Relaxed surfaces of PbBr2 (Fm-3m)

Miller indices refer to the conventional cell with roughly a = 7.4 Å. A slab's termination, or an adsorbate's site, needn't be the most stable one. Unless it was free, the lattice is the bulk crystal's, which may come from another functional.

A (111) slab (8 Br and 4 Pb atoms), relaxed in r2SCAN:
12
Lattice="5.2108 0 0 -2.6054 4.5127 0 0 0 29.3112" pbc="T T F"
Br 2.605 1.504 7.193
Pb 0 0 8.34
Br 0 3.008 9.384
Br 0 0 11.437
Pb 0 3.008 12.51
Br 2.605 1.504 13.573
Br 0 3.008 15.739
Pb 2.605 1.504 16.801
Br 0 0 17.874
Br 2.605 1.504 19.927
Pb 0 0 20.971
Br 0 3.008 22.118

A (331) slab (18 Br and 9 Pb atoms), relaxed in r2SCAN with the first 11 atoms held:
27
Lattice="5.2108 0 0 2.6054 11.3568 0 0 0 28.7903" pbc="T T F"
Br 2.605 6.575 11.437
Br 2.605 2.989 12.282
Pb 5.211 1.195 12.705
Br 5.211 10.759 13.127
Br 5.211 7.173 13.972
Pb 2.605 5.38 14.395
Br 5.211 3.586 14.818
Br 0 0 15.663
Pb 5.211 9.564 16.086
Br 2.605 7.77 16.508
Br 2.605 4.184 17.354
Br 2.605 1.999 7.222
Pb 5.211 0.134 7.932
Br 5.211 9.675 7.944
Br 5.211 5.879 8.755
Pb 2.605 4.141 9.406
Br 5.211 2.383 9.814
Br 2.605 10.142 10.524
Pb 5.211 8.215 10.68
Pb 5.211 2.544 18.11
Br 2.605 0.617 18.266
Br 5.211 8.376 18.976
Pb 2.605 6.618 19.385
Br 5.211 4.88 20.035
Br 5.211 1.084 20.846
Pb 5.211 10.625 20.859
Br 2.605 8.76 21.568

A (210) slab (18 Br and 9 Pb atoms), relaxed in r2SCAN with the first 11 atoms held:
27
Lattice="7.3693 0 0 -3.6846 8.2391 0 0 0 29.2503" pbc="T T F"
Br 1.842 0.824 12.153
Br 5.527 0.824 12.153
Pb 0 6.591 12.977
Br -1.842 4.12 13.801
Br 1.842 4.12 13.801
Pb 0 1.648 14.625
Br -1.842 7.415 15.449
Br 1.842 7.415 15.449
Pb 3.685 4.943 16.273
Br 1.842 2.472 17.097
Br 5.527 2.472 17.097
Br 2.414 7.714 7.197
Pb 1.145 5.383 8.328
Br 2.405 2.349 8.631
Br -1.237 3.18 9.339
Pb 0.133 0.629 9.55
Br -0.731 6.792 9.863
Br 2.807 5.846 10.572
Pb 3.778 3.038 11.23
Pb 3.591 0.258 18.021
Br 0.878 5.688 18.678
Br 4.416 4.743 19.387
Pb -0.133 2.666 19.7
Br 1.237 0.115 19.912
Br 4.964 0.947 20.619
Pb 2.54 6.152 20.923
Br 1.27 3.821 22.054

A (110) slab (12 Br and 6 Pb atoms), relaxed in r2SCAN with the first 6 atoms held:
18
Lattice="5.2108 0 0 0 7.3693 0 0 0 27.4471" pbc="T T F"
Pb 0 0 12.421
Br 2.605 1.842 12.421
Br 2.605 5.527 12.421
Br 0 1.842 15.026
Pb 2.605 3.685 15.026
Br 0 5.527 15.026
Br 2.605 1.817 7.088
Br 2.605 5.552 7.088
Pb 0 0 7.485
Pb 2.605 3.685 9.447
Br 0 1.852 9.746
Br 0 5.517 9.746
Br 2.605 1.833 17.701
Br 2.605 5.536 17.701
Pb 0 0 18
Pb 2.605 3.685 19.962
Br 0 1.867 20.359
Br 0 5.502 20.359

A (211) slab (40 Br and 20 Pb atoms), relaxed in r2SCAN with the first 30 atoms held:
60
Lattice="10.4217 0 0 0 12.7639 0 0 0 29.4624" pbc="T T F"
Pb 2.605 0 11.723
Pb 7.816 0 11.723
Br 2.605 3.191 11.723
Br 7.816 3.191 11.723
Br 2.605 9.573 11.723
Br 7.816 9.573 11.723
Br 0 5.318 13.227
Br 5.211 5.318 13.227
Pb 0 8.509 13.227
Pb 5.211 8.509 13.227
Br 0 11.7 13.227
Br 5.211 11.7 13.227
Br 2.605 1.064 14.731
Br 7.816 1.064 14.731
Pb 2.605 4.255 14.731
Pb 7.816 4.255 14.731
Br 2.605 7.446 14.731
Br 7.816 7.446 14.731
Pb 0 0 16.235
Pb 5.211 0 16.235
Br 0 3.191 16.235
Br 5.211 3.191 16.235
Br 0 9.573 16.235
Br 5.211 9.573 16.235
Br 2.605 5.318 17.74
Br 7.816 5.318 17.74
Pb 2.605 8.509 17.74
Pb 7.816 8.509 17.74
Br 2.605 11.7 17.74
Br 7.816 11.7 17.74
Br 0 2.562 6.91
Br 0 9.162 7.088
Pb 0 12.403 7.644
Br 2.412 5.437 8.276
Br 8.009 5.437 8.276
Br 2.618 11.581 8.675
Br 7.803 11.581 8.675
Pb 2.365 8.4 8.898
Pb 8.057 8.4 8.898
Pb 0 4.123 9.293
Br 5.211 7.51 10.06
Br 0 0.961 10.241
Br 5.211 1.101 10.207
Br 0 7.4 10.343
Pb 5.211 4.018 10.52
Pb 5.211 4.491 18.942
Br 0 1.109 19.12
Br 0 7.548 19.222
Br 5.211 7.408 19.256
Br 5.211 0.999 19.403
Pb 0 4.387 20.17
Pb 2.365 0.11 20.564
Pb 8.057 0.11 20.564
Br 2.618 9.692 20.787
Br 7.803 9.692 20.787
Br 2.412 3.072 21.187
Br 8.009 3.072 21.187
Pb 0 8.87 21.818
Br 0 12.112 22.374
Br 0 5.947 22.552
